Relaxed crystal structures

Gd3Ir (Pnma), relaxed in r2SCAN+rVV10:
{"group": "Pnma", "cell": {"a": 7.126, "b": 9.652, "c": 6.377}, "sites": [["Gd", "4c", 0.0408, 0.25, 0.1463], ["Gd", "8d", 0.1731, 0.0651, 0.673], ["Ir", "4c", 0.3809, 0.25, 0.9402]]}

Gd4IrTe3 (R-3m), relaxed in r2SCAN+rVV10:
{"group": "R-3m", "cell": {"a": 4.211, "c": 44.511}, "sites": [["Ir", "3a", 0, 0, 0], ["Gd", "6c", 0, 0, 0.1244], ["Gd", "6c", 0, 0, 0.3654], ["Te", "6c", 0, 0, 0.2515], ["Te", "3b", 0, 0, 0.5]]}

Gd5IrTe4 (I4/m), relaxed in r2SCAN+rVV10:
{"group": "I4/m", "cell": {"a": 9.771, "c": 6.166}, "sites": [["Ir", "2a", 0, 0, 0], ["Gd", "2b", 0, 0, 0.5], ["Gd", "8h", 0.2598, 0.092, 0], ["Te", "8h", 0.1918, 0.4116, 0]]}

Gd5IrSb4 (I4/m), relaxed in r2SCAN+rVV10:
{"group": "I4/m", "cell": {"a": 9.685, "c": 6.154}, "sites": [["Ir", "2a", 0, 0, 0], ["Gd", "2b", 0, 0, 0.5], ["Gd", "8h", 0.2794, 0.0964, 0], ["Sb", "8h", 0.1965, 0.4073, 0]]}

Gd4IrTe3 (P21/m), relaxed in r2SCAN+rVV10:
{"group": "P2_1/m", "cell": {"a": 8.736, "b": 4.266, "c": 12.226, "beta": 93.99}, "sites": [["Ir", "2e", 0.0716, 0.25, 0.0991], ["Gd", "2e", 0.8636, 0.75, 0.1278], ["Gd", "2e", 0.2874, 0.75, 0.1073], ["Gd", "2e", 0.1021, 0.25, 0.3272], ["Gd", "2e", 0.6122, 0.25, 0.376], ["Te", "2e", 0.5821, 0.25, 0.1288], ["Te", "2e", 0.8638, 0.75, 0.3928], ["Te", "2e", 0.3588, 0.75, 0.368]]}

Gd4IrTe3 (I-43m), relaxed in r2SCAN+rVV10:
{"group": "I-43m", "cell": {"a": 12.295}, "sites": [["Ir", "8c", 0.1165, 0.1165, 0.1165], ["Gd", "8c", 0.882, 0.882, 0.882], ["Gd", "24g", 0.1186, 0.1186, 0.3382], ["Te", "24g", 0.87, 0.87, 0.6124]]}

Gd2IrTe (Cmcm), relaxed in r2SCAN+rVV10:
{"group": "Cmcm", "cell": {"a": 4.07, "b": 23.181, "c": 4.373}, "sites": [["Gd", "4c", 0, 0.0568, 0.25], ["Gd", "4c", 0, 0.3422, 0.25], ["Ir", "4c", 0, 0.4602, 0.25], ["Te", "4c", 0, 0.1939, 0.25]]}

Gd3IrTe2 (I4/mmm), relaxed in r2SCAN+rVV10:
{"group": "I4/mmm", "cell": {"a": 4.293, "c": 18.295}, "sites": [["Ir", "2a", 0, 0, 0], ["Gd", "2b", 0, 0, 0.5], ["Gd", "4e", 0, 0, 0.1408], ["Te", "4e", 0, 0, 0.3236]]}

Gd2IrTe (P21/m), relaxed in r2SCAN+rVV10:
{"group": "P2_1/m", "cell": {"a": 5.985, "b": 4.208, "c": 8.327, "beta": 98.32}, "sites": [["Ir", "2e", 0.8283, 0.25, 0.9467], ["Gd", "2e", 0.2048, 0.25, 0.2809], ["Gd", "2e", 0.6797, 0.75, 0.1336], ["Te", "2e", 0.7328, 0.25, 0.4172]]}

Gd2IrTe (P21/m), relaxed in r2SCAN+rVV10:
{"group": "P2_1/m", "cell": {"a": 8.003, "b": 4.295, "c": 12.578, "beta": 103.45}, "sites": [["Ir", "2e", 0.232, 0.25, 0.9517], ["Ir", "2e", 0.979, 0.25, 0.184], ["Gd", "2e", 0.1472, 0.75, 0.0875], ["Gd", "2e", 0.4188, 0.75, 0.8908], ["Gd", "2e", 0.8937, 0.75, 0.3085], ["Gd", "2e", 0.2787, 0.25, 0.3527], ["Te", "2e", 0.4878, 0.75, 0.2672], ["Te", "2e", 0.2204, 0.75, 0.514]]}

Gd2IrTe (Pnma), relaxed in r2SCAN+rVV10:
{"group": "Pnma", "cell": {"a": 16.452, "b": 4.213, "c": 5.982}, "sites": [["Gd", "4c", 0.1405, 0.25, 0.1476], ["Gd", "4c", 0.0669, 0.75, 0.6527], ["Ir", "4c", 0.0267, 0.75, 0.1609], ["Te", "4c", 0.2087, 0.25, 0.6481]]}

Gd3Ir2Te (Pmn21), relaxed in r2SCAN+rVV10:
{"group": "Pmn2_1", "cell": {"a": 4.195, "b": 11.832, "c": 5.877}, "sites": [["Gd", "2a", 0, 0.3442, 0.0161], ["Gd", "2a", 0, 0.7549, 0.02], ["Gd", "2a", 0, 0.0448, 0.2509], ["Ir", "2a", 0, 0.8166, 0.5433], ["Ir", "2a", 0, 0.1219, 0.7402], ["Te", "2a", 0, 0.4426, 0.5164]]}

Gd3IrTe2 (P21/m), relaxed in r2SCAN+rVV10:
{"group": "P2_1/m", "cell": {"a": 6.045, "b": 4.233, "c": 13.031, "beta": 95.57}, "sites": [["Ir", "2e", 0.1687, 0.75, 0.0366], ["Gd", "2e", 0.1792, 0.25, 0.1762], ["Gd", "2e", 0.6712, 0.75, 0.0817], ["Gd", "2e", 0.7366, 0.75, 0.4331], ["Te", "2e", 0.6978, 0.25, 0.2618], ["Te", "2e", 0.2274, 0.75, 0.3902]]}
